Relaxed crystal structures

Hf7W(P2O7)8 (P1), relaxed in r2SCAN:
{"group": "P1", "cell": {"a": 10.061, "b": 13.908, "c": 10.028, "alpha": 101.78, "beta": 115.82, "gamma": 101.8}, "sites": [["W", "1a", 0.9813, 0.8531, 0.6381], ["Hf", "1a", 0.5212, 0.1478, 0.8637], ["Hf", "1a", 0.6229, 0.3495, 0.4643], ["Hf", "1a", 0.8767, 0.6504, 0.0379], ["Hf", "1a", 0.4798, 0.8515, 0.1386], ["Hf", "1a", 0.0214, 0.148, 0.3623], ["Hf", "1a", 0.1251, 0.3513, 0.9646], ["Hf", "1a", 0.3777, 0.6497, 0.5367], ["P", "1a", 0.8112, 0.31, 0.2428], ["P", "1a", 0.6913, 0.6929, 0.2622], ["P", "1a", 0.2501, 0.8115, 0.3187], ["P", "1a", 0.249, 0.187, 0.1804], ["P", "1a", 0.1935, 0.9724, 0.5042], ["P", "1a", 0.3046, 0.0248, 0.9978], ["P", "1a", 0.027, 0.4751, 0.2235], ["P", "1a", 0.4767, 0.5259, 0.2792], ["P", "1a", 0.3112, 0.3093, 0.742], ["P", "1a", 0.188, 0.6941, 0.757], ["P", "1a", 0.7537, 0.8122, 0.8147], ["P", "1a", 0.7495, 0.1869, 0.682], ["P", "1a", 0.6968, 0.9723, 0.0008], ["P", "1a", 0.8073, 0.0244, 0.5008], ["P", "1a", 0.5263, 0.4745, 0.7236], ["P", "1a", 0.9752, 0.527, 0.7786], ["O", "1a", 0.7104, 0.3216, 0.3165], ["O", "1a", 0.792, 0.682, 0.1873], ["O", "1a", 0.8685, 0.8274, 0.7551], ["O", "1a", 0.6349, 0.1726, 0.7413], ["O", "1a", 0.2155, 0.2521, 0.0737], ["O", "1a", 0.2818, 0.7449, 0.4232], ["O", "1a", 0.7822, 0.7589, 0.4328], ["O", "1a", 0.7149, 0.2448, 0.0704], ["O", "1a", 0.8266, 0.4726, 0.6216], ["O", "1a", 0.6734, 0.5263, 0.8824], ["O", "1a", 0.9104, 0.9764, 0.6104], ["O", "1a", 0.5971, 0.0224, 0.8943], ["O", "1a", 0.09, 0.8814, 0.5164], ["O", "1a", 0.4033, 0.1156, 0.9823], ["O", "1a", 0.0413, 0.3881, 0.1175], ["O", "1a", 0.4595, 0.6126, 0.3829], ["O", "1a", 0.8899, 0.4252, 0.2543], ["O", "1a", 0.6148, 0.5764, 0.2505], ["O", "1a", 0.2842, 0.9252, 0.4263], ["O", "1a", 0.214, 0.0718, 0.0773], ["O", "1a", 0.6789, 0.945, 0.3454], ["O", "1a", 0.825, 0.0515, 0.1569], ["O", "1a", 0.5275, 0.4478, 0.3576], ["O", "1a", 0.9758, 0.5538, 0.1468], ["O", "1a", 0.0815, 0.7728, 0.1883], ["O", "1a", 0.4181, 0.2277, 0.3106], ["O", "1a", 0.4426, 0.2712, 0.8323], ["O", "1a", 0.0559, 0.7321, 0.6639], ["O", "1a", 0.2096, 0.3196, 0.8151], ["O", "1a", 0.2892, 0.6833, 0.6835], ["O", "1a", 0.3643, 0.8269, 0.2593], ["O", "1a", 0.1364, 0.1738, 0.2425], ["O", "1a", 0.7139, 0.2492, 0.5712], ["O", "1a", 0.7874, 0.7469, 0.921], ["O", "1a", 0.2834, 0.7575, 0.9299], ["O", "1a", 0.2154, 0.2446, 0.5694], ["O", "1a", 0.3306, 0.4733, 0.1196], ["O", "1a", 0.1738, 0.526, 0.3827], ["O", "1a", 0.4069, 0.9779, 0.109], ["O", "1a", 0.0956, 0.022, 0.3958], ["O", "1a", 0.5993, 0.8829, 0.0191], ["O", "1a", 0.9045, 0.1139, 0.4827], ["O", "1a", 0.5398, 0.3868, 0.6181], ["O", "1a", 0.961, 0.6138, 0.8846], ["O", "1a", 0.3893, 0.4252, 0.7549], ["O", "1a", 0.1069, 0.5783, 0.7415], ["O", "1a", 0.7862, 0.9265, 0.9189], ["O", "1a", 0.7203, 0.0711, 0.5843], ["O", "1a", 0.1813, 0.944, 0.8432], ["O", "1a", 0.32, 0.0507, 0.6611], ["O", "1a", 0.0327, 0.4506, 0.8572], ["O", "1a", 0.4749, 0.5531, 0.6467], ["O", "1a", 0.5846, 0.7719, 0.6847], ["O", "1a", 0.9182, 0.2305, 0.8131], ["O", "1a", 0.9417, 0.2711, 0.3334], ["O", "1a", 0.5565, 0.7274, 0.1668]]}

Hf7Mo(P2O7)8 (P1), relaxed in r2SCAN:
{"group": "P1", "cell": {"a": 10.057, "b": 13.906, "c": 10.025, "alpha": 101.76, "beta": 115.85, "gamma": 101.78}, "sites": [["Mo", "1a", 0.9813, 0.8528, 0.6384], ["Hf", "1a", 0.5209, 0.1478, 0.8639], ["Hf", "1a", 0.6227, 0.3493, 0.4645], ["Hf", "1a", 0.8765, 0.6504, 0.0383], ["Hf", "1a", 0.4798, 0.8515, 0.139], ["Hf", "1a", 0.0212, 0.148, 0.3625], ["Hf", "1a", 0.1248, 0.3511, 0.9648], ["Hf", "1a", 0.3778, 0.6497, 0.5369], ["P", "1a", 0.811, 0.31, 0.243], ["P", "1a", 0.6913, 0.6927, 0.2629], ["P", "1a", 0.2499, 0.8116, 0.319], ["P", "1a", 0.2487, 0.1868, 0.1806], ["P", "1a", 0.1929, 0.9723, 0.5046], ["P", "1a", 0.3046, 0.0249, 0.9979], ["P", "1a", 0.027, 0.4751, 0.2239], ["P", "1a", 0.4765, 0.5257, 0.2792], ["P", "1a", 0.311, 0.3093, 0.7422], ["P", "1a", 0.1878, 0.6942, 0.7571], ["P", "1a", 0.7539, 0.8125, 0.815], ["P", "1a", 0.7493, 0.1866, 0.6822], ["P", "1a", 0.6964, 0.9723, 0.001], ["P", "1a", 0.8077, 0.0241, 0.5015], ["P", "1a", 0.5262, 0.4745, 0.724], ["P", "1a", 0.9749, 0.527, 0.7787], ["O", "1a", 0.71, 0.3215, 0.3164], ["O", "1a", 0.792, 0.6821, 0.1879], ["O", "1a", 0.8697, 0.8282, 0.7566], ["O", "1a", 0.6343, 0.1723, 0.7411], ["O", "1a", 0.2156, 0.2521, 0.074], ["O", "1a", 0.2814, 0.7448, 0.4232], ["O", "1a", 0.7821, 0.7581, 0.4339], ["O", "1a", 0.715, 0.2448, 0.0706], ["O", "1a", 0.8264, 0.4726, 0.6216], ["O", "1a", 0.6733, 0.5262, 0.8831], ["O", "1a", 0.9115, 0.9764, 0.6114], ["O", "1a", 0.5964, 0.0222, 0.8942], ["O", "1a", 0.0892, 0.8813, 0.5165], ["O", "1a", 0.4036, 0.116, 0.9832], ["O", "1a", 0.0411, 0.3881, 0.1179], ["O", "1a", 0.4593, 0.6124, 0.3829], ["O", "1a", 0.8897, 0.4253, 0.2545], ["O", "1a", 0.6145, 0.576, 0.2504], ["O", "1a", 0.2841, 0.9252, 0.4271], ["O", "1a", 0.2137, 0.0717, 0.0774], ["O", "1a", 0.6793, 0.9447, 0.3461], ["O", "1a", 0.8244, 0.0516, 0.1572], ["O", "1a", 0.5269, 0.4475, 0.3576], ["O", "1a", 0.976, 0.5539, 0.1473], ["O", "1a", 0.0812, 0.7731, 0.1884], ["O", "1a", 0.4179, 0.2274, 0.3112], ["O", "1a", 0.4427, 0.2714, 0.8327], ["O", "1a", 0.0549, 0.7318, 0.6633], ["O", "1a", 0.2092, 0.3195, 0.8151], ["O", "1a", 0.2891, 0.6836, 0.6837], ["O", "1a", 0.3642, 0.8272, 0.2597], ["O", "1a", 0.1359, 0.1736, 0.2424], ["O", "1a", 0.7139, 0.2489, 0.5712], ["O", "1a", 0.7869, 0.7468, 0.921], ["O", "1a", 0.2829, 0.7578, 0.9299], ["O", "1a", 0.2153, 0.2446, 0.5696], ["O", "1a", 0.3302, 0.4733, 0.1195], ["O", "1a", 0.1738, 0.5259, 0.3833], ["O", "1a", 0.4069, 0.9779, 0.1092], ["O", "1a", 0.0952, 0.0219, 0.3958], ["O", "1a", 0.5992, 0.8827, 0.0195], ["O", "1a", 0.9045, 0.1138, 0.4831], ["O", "1a", 0.5399, 0.3868, 0.6186], ["O", "1a", 0.9606, 0.6138, 0.8847], ["O", "1a", 0.3889, 0.4252, 0.7549], ["O", "1a", 0.1069, 0.5784, 0.7419], ["O", "1a", 0.786, 0.9266, 0.9194], ["O", "1a", 0.7204, 0.0707, 0.5848], ["O", "1a", 0.1816, 0.9444, 0.8428], ["O", "1a", 0.3194, 0.0507, 0.6615], ["O", "1a", 0.0324, 0.4505, 0.8573], ["O", "1a", 0.4751, 0.5533, 0.6472], ["O", "1a", 0.5848, 0.7721, 0.6845], ["O", "1a", 0.9179, 0.2303, 0.8135], ["O", "1a", 0.9416, 0.2713, 0.3339], ["O", "1a", 0.5565, 0.7274, 0.1675]]}

RhHf7(P2O7)8 (P1), relaxed in r2SCAN:
{"group": "P1", "cell": {"a": 9.97, "b": 13.875, "c": 9.885, "alpha": 101.83, "beta": 115.94, "gamma": 101.77}, "sites": [["Rh", "1a", 0.9878, 0.8539, 0.6436], ["Hf", "1a", 0.5165, 0.1468, 0.8599], ["Hf", "1a", 0.6182, 0.3461, 0.4601], ["Hf", "1a", 0.8816, 0.6524, 0.046], ["Hf", "1a", 0.4856, 0.8512, 0.1441], ["Hf", "1a", 0.0173, 0.1465, 0.3585], ["Hf", "1a", 0.1243, 0.351, 0.9615], ["Hf", "1a", 0.3852, 0.6519, 0.544], ["P", "1a", 0.8083, 0.309, 0.2385], ["P", "1a", 0.7019, 0.6963, 0.2781], ["P", "1a", 0.2575, 0.8137, 0.327], ["P", "1a", 0.2415, 0.1825, 0.1715], ["P", "1a", 0.1843, 0.9709, 0.5022], ["P", "1a", 0.3081, 0.0218, 0.9986], ["P", "1a", 0.0345, 0.4774, 0.2329], ["P", "1a", 0.4757, 0.5242, 0.2756], ["P", "1a", 0.3079, 0.3081, 0.7366], ["P", "1a", 0.1893, 0.698, 0.761], ["P", "1a", 0.7671, 0.8141, 0.8203], ["P", "1a", 0.7444, 0.1839, 0.6771], ["P", "1a", 0.6911, 0.971, -0.006], ["P", "1a", 0.8184, 0.0217, 0.5113], ["P", "1a", 0.5316, 0.4757, 0.7322], ["P", "1a", 0.9721, 0.5267, 0.7739], ["O", "1a", 0.6972, 0.319, 0.3019], ["O", "1a", 0.8119, 0.6885, 0.2119], ["O", "1a", 0.9015, 0.8312, 0.7845], ["O", "1a", 0.6191, 0.1688, 0.7247], ["O", "1a", 0.2157, 0.2487, 0.0646], ["O", "1a", 0.2829, 0.7462, 0.4315], ["O", "1a", 0.7787, 0.7633, 0.4514], ["O", "1a", 0.7202, 0.243, 0.0636], ["O", "1a", 0.8268, 0.4693, 0.6113], ["O", "1a", 0.6738, 0.5276, 0.8986], ["O", "1a", 0.925, 0.9791, 0.6333], ["O", "1a", 0.5902, 0.0184, 0.8806], ["O", "1a", 0.0776, 0.8759, 0.5065], ["O", "1a", 0.4112, 0.1155, 0.991], ["O", "1a", 0.0584, 0.3924, 0.1313], ["O", "1a", 0.4455, 0.6084, 0.3716], ["O", "1a", 0.8887, 0.4247, 0.2519], ["O", "1a", 0.626, 0.5787, 0.2649], ["O", "1a", 0.2866, 0.9266, 0.4354], ["O", "1a", 0.2066, 0.0665, 0.0674], ["O", "1a", 0.6949, 0.941, 0.3518], ["O", "1a", 0.8127, 0.0525, 0.1545], ["O", "1a", 0.5192, 0.4453, 0.357], ["O", "1a", 0.9867, 0.5563, 0.1533], ["O", "1a", 0.0907, 0.7747, 0.1876], ["O", "1a", 0.4096, 0.2231, 0.3102], ["O", "1a", 0.4405, 0.2728, 0.837], ["O", "1a", 0.0513, 0.7297, 0.6542], ["O", "1a", 0.1947, 0.3148, 0.798], ["O", "1a", 0.3013, 0.691, 0.6976], ["O", "1a", 0.3808, 0.8312, 0.2773], ["O", "1a", 0.1211, 0.1693, 0.2259], ["O", "1a", 0.7139, 0.2435, 0.5606], ["O", "1a", 0.7886, 0.7493, 0.9296], ["O", "1a", 0.2773, 0.7601, 0.9372], ["O", "1a", 0.222, 0.243, 0.5614], ["O", "1a", 0.3384, 0.471, 0.1066], ["O", "1a", 0.1753, 0.5283, 0.3999], ["O", "1a", 0.4109, 0.9781, 0.1188], ["O", "1a", 0.0872, 0.0169, 0.3838], ["O", "1a", 0.593, 0.8802, 0.011], ["O", "1a", 0.9172, 0.1128, 0.496], ["O", "1a", 0.5518, 0.3887, 0.63], ["O", "1a", 0.9498, 0.6117, 0.8767], ["O", "1a", 0.3858, 0.4251, 0.7524], ["O", "1a", 0.1077, 0.5808, 0.7413], ["O", "1a", 0.7901, 0.9284, 0.9203], ["O", "1a", 0.7237, 0.0673, 0.5879], ["O", "1a", 0.1983, 0.9384, 0.8386], ["O", "1a", 0.3034, 0.0524, 0.662], ["O", "1a", 0.0313, 0.4519, 0.8575], ["O", "1a", 0.4858, 0.5556, 0.6536], ["O", "1a", 0.601, 0.7718, 0.6779], ["O", "1a", 0.9106, 0.2318, 0.8182], ["O", "1a", 0.9383, 0.2715, 0.3387], ["O", "1a", 0.5641, 0.7266, 0.1718]]}

RhHf7(P2O7)8 (P1), relaxed in r2SCAN0:
{"group": "P1", "cell": {"a": 9.962, "b": 13.837, "c": 9.904, "alpha": 101.87, "beta": 115.9, "gamma": 101.79}, "sites": [["Rh", "1a", 0.9865, 0.855, 0.6409], ["Hf", "1a", 0.5188, 0.1464, 0.861], ["Hf", "1a", 0.6213, 0.3469, 0.462], ["Hf", "1a", 0.8788, 0.6523, 0.0418], ["Hf", "1a", 0.4838, 0.8524, 0.1416], ["Hf", "1a", 0.0192, 0.1461, 0.3599], ["Hf", "1a", 0.1277, 0.3523, 0.9635], ["Hf", "1a", 0.382, 0.6518, 0.5408], ["P", "1a", 0.8107, 0.3087, 0.2401], ["P", "1a", 0.7007, 0.6978, 0.275], ["P", "1a", 0.2543, 0.8136, 0.3227], ["P", "1a", 0.2444, 0.1835, 0.1742], ["P", "1a", 0.1862, 0.97, 0.5043], ["P", "1a", 0.3051, 0.0228, 0.9952], ["P", "1a", 0.0309, 0.4773, 0.2287], ["P", "1a", 0.4802, 0.5256, 0.2786], ["P", "1a", 0.3105, 0.3076, 0.7383], ["P", "1a", 0.1868, 0.6995, 0.7575], ["P", "1a", 0.7641, 0.8143, 0.8155], ["P", "1a", 0.7475, 0.1845, 0.6793], ["P", "1a", 0.6938, 0.9707, -0.0042], ["P", "1a", 0.8165, 0.0227, 0.5082], ["P", "1a", 0.5281, 0.4756, 0.728], ["P", "1a", 0.9764, 0.5278, 0.7763], ["O", "1a", 0.7051, 0.3194, 0.3089], ["O", "1a", 0.8052, 0.6891, 0.2035], ["O", "1a", 0.8917, 0.8332, 0.7719], ["O", "1a", 0.6269, 0.1685, 0.7317], ["O", "1a", 0.2134, 0.2495, 0.0684], ["O", "1a", 0.2841, 0.7459, 0.4254], ["O", "1a", 0.7835, 0.7649, 0.4472], ["O", "1a", 0.7185, 0.2426, 0.0668], ["O", "1a", 0.8295, 0.4686, 0.6178], ["O", "1a", 0.6719, 0.5283, 0.8911], ["O", "1a", 0.9248, 0.9785, 0.6234], ["O", "1a", 0.5921, 0.0188, 0.8864], ["O", "1a", 0.0834, 0.8757, 0.5127], ["O", "1a", 0.4059, 0.1155, 0.985], ["O", "1a", 0.0543, 0.3937, 0.1259], ["O", "1a", 0.4506, 0.6084, 0.3758], ["O", "1a", 0.8898, 0.4233, 0.2513], ["O", "1a", 0.6258, 0.5814, 0.2638], ["O", "1a", 0.2825, 0.925, 0.4317], ["O", "1a", 0.2098, 0.0687, 0.0696], ["O", "1a", 0.6895, 0.9433, 0.351], ["O", "1a", 0.8183, 0.0512, 0.154], ["O", "1a", 0.5284, 0.4478, 0.3591], ["O", "1a", 0.9792, 0.5553, 0.1504], ["O", "1a", 0.0871, 0.7739, 0.1871], ["O", "1a", 0.4132, 0.2251, 0.3082], ["O", "1a", 0.4434, 0.2718, 0.8337], ["O", "1a", 0.0493, 0.7329, 0.6578], ["O", "1a", 0.2028, 0.3149, 0.8052], ["O", "1a", 0.2934, 0.6919, 0.6888], ["O", "1a", 0.3735, 0.8325, 0.2692], ["O", "1a", 0.129, 0.1691, 0.2334], ["O", "1a", 0.7109, 0.2428, 0.5625], ["O", "1a", 0.7911, 0.7491, 0.9229], ["O", "1a", 0.2792, 0.7611, 0.9324], ["O", "1a", 0.2204, 0.2426, 0.5646], ["O", "1a", 0.3412, 0.4713, 0.1127], ["O", "1a", 0.1732, 0.529, 0.3926], ["O", "1a", 0.4086, 0.9782, 0.1108], ["O", "1a", 0.0868, 0.0166, 0.3907], ["O", "1a", 0.5975, 0.8808, 0.0147], ["O", "1a", 0.912, 0.1134, 0.4905], ["O", "1a", 0.5475, 0.3897, 0.6247], ["O", "1a", 0.9544, 0.6115, 0.88], ["O", "1a", 0.3873, 0.4237, 0.7524], ["O", "1a", 0.1056, 0.5832, 0.7388], ["O", "1a", 0.7872, 0.9271, 0.9173], ["O", "1a", 0.7289, 0.0688, 0.5916], ["O", "1a", 0.1902, 0.9406, 0.8373], ["O", "1a", 0.3086, 0.0505, 0.6618], ["O", "1a", 0.0412, 0.4549, 0.8593], ["O", "1a", 0.478, 0.5544, 0.6508], ["O", "1a", 0.5969, 0.7714, 0.678], ["O", "1a", 0.9142, 0.2344, 0.816], ["O", "1a", 0.941, 0.2707, 0.3355], ["O", "1a", 0.5631, 0.7289, 0.1741]]}
